Relaxed structures from a DFT study of the aqueous equilibrium [InCl4(H2O)2]⁻ + Cl⁻ ⇌ [InCl5(H2O)]²⁻ + H2O

They can include metastable forms and fragments. Learned potentials proposed many of the starting structures.

A dissolved species (5 Cl and 1 In atoms, charge -2, singlet), relaxed in B3LYP-D4 in a continuum of water:
6
pbc="F F F"
In -0.003 0.003 0.001
Cl 1.396 -1.839 -0.887
Cl -2.471 -0.201 -0.049
Cl -0.054 1.098 -2.311
Cl 0.035 -1.082 2.319
Cl 1.097 2.02 0.928

A dissolved species (5 Cl, 2 H, 1 In and 1 O atoms, charge -2, singlet), relaxed in B3LYP-D4 in a continuum of water:
9
pbc="F F F"
In -0.625 -0.383 -0.11
Cl 1.275 -1.871 -0.961
Cl -2.036 1.442 0.945
Cl -0.478 -1.557 2.136
Cl -2.517 -1.758 -1.031
Cl -0.338 1.095 -2.178
O 1.288 0.94 0.668
H 1.361 1.697 0.062
H 2.069 0.395 0.468

A dissolved species with 12 outer waters (5 Cl, 26 H, 1 In and 13 O atoms, charge -2, singlet), relaxed in B3LYP-D4 in a continuum of water:
45
pbc="F F F"
In -0.675 -2.318 0.438
Cl 0.509 -4.273 -0.671
Cl -1.586 -0.113 1.513
Cl 0.309 -2.944 2.689
Cl -2.84 -3.553 0.864
Cl -1.533 -1.577 -1.879
O 1.205 -1.021 0.041
H 1.039 -0.127 -0.38
H 1.826 -1.473 -0.596
O -4.633 -0.84 0.738
H -4.332 -1.758 0.584
H -3.84 -0.434 1.139
O 1.321 3.7 2.28
H 1.128 2.811 2.681
H 1.882 4.154 2.927
O -4.877 -0.497 -3.831
H -5.643 -0.138 -4.304
H -4.848 0.009 -2.982
O 2.674 -2.224 -1.882
H 2.128 -3.03 -1.804
H 2.205 -1.667 -2.55
O 1.134 -0.471 -3.381
H 0.294 -0.897 -3.119
H 1.203 0.266 -2.734
O -4.731 0.892 -1.452
H -4.749 0.234 -0.718
H -3.821 1.25 -1.42
O 0.95 1.309 -1.233
H 1.493 2.044 -0.849
H 0.019 1.612 -1.245
O -1.901 1.5 -1.238
H -1.887 1.295 -0.282
H -1.806 0.605 -1.63
O 0.767 1.247 3.305
H -0.013 0.894 2.833
H 1.484 0.62 3.051
O 2.562 -0.677 2.41
H 2.125 -1.444 2.829
H 2.18 -0.71 1.5
O 5.325 -0.847 2.319
H 5.644 -0.287 3.041
H 4.342 -0.786 2.373
O 2.477 3.276 -0.142
H 3.378 2.948 0.003
H 2.113 3.441 0.766

A dissolved species with 12 outer waters (5 Cl, 24 H, 1 In and 12 O atoms, charge -2, singlet), relaxed in B3LYP-D4 in a continuum of water:
42
pbc="F F F"
In -1.089 0.033 1.105
Cl 0.223 -1.966 0.404
Cl -3.533 -0.188 1.123
Cl -1.157 0.868 -1.346
Cl -0.915 -0.736 3.51
Cl -0.189 2.268 1.706
O 2.822 1.612 0.555
H 2.959 0.695 0.917
H 1.931 1.856 0.871
O -3.991 -0.035 -2.81
H -3.188 0.358 -2.421
H -4.068 -0.904 -2.345
O 2.027 1.194 -2.069
H 2.388 1.361 -1.166
H 1.06 1.226 -1.936
O 3.118 -0.868 1.611
H 2.847 -0.703 2.551
H 2.356 -1.337 1.227
O 2.117 2.42 4.164
H 1.346 2.466 3.572
H 2.873 2.715 3.6
O -4.089 -2.349 -1.317
H -3.926 -1.863 -0.488
H -3.223 -2.778 -1.529
O 2.04 -1.536 -2.425
H 2.129 -0.555 -2.325
H 1.686 -1.815 -1.562
O 2.233 -0.342 4.145
H 2.254 0.645 4.207
H 1.285 -0.539 4.007
O -1.647 -3.452 -1.937
H -1.143 -3.259 -1.128
H -1.263 -2.819 -2.594
O 4.165 3.129 2.431
H 3.788 2.591 1.692
H 5 2.691 2.659
O -0.509 -1.527 -3.551
H 0.435 -1.585 -3.268
H -0.845 -0.776 -3.027
O -6.13 1.473 -1.928
H -6.803 1.399 -2.621
H -5.372 0.932 -2.26
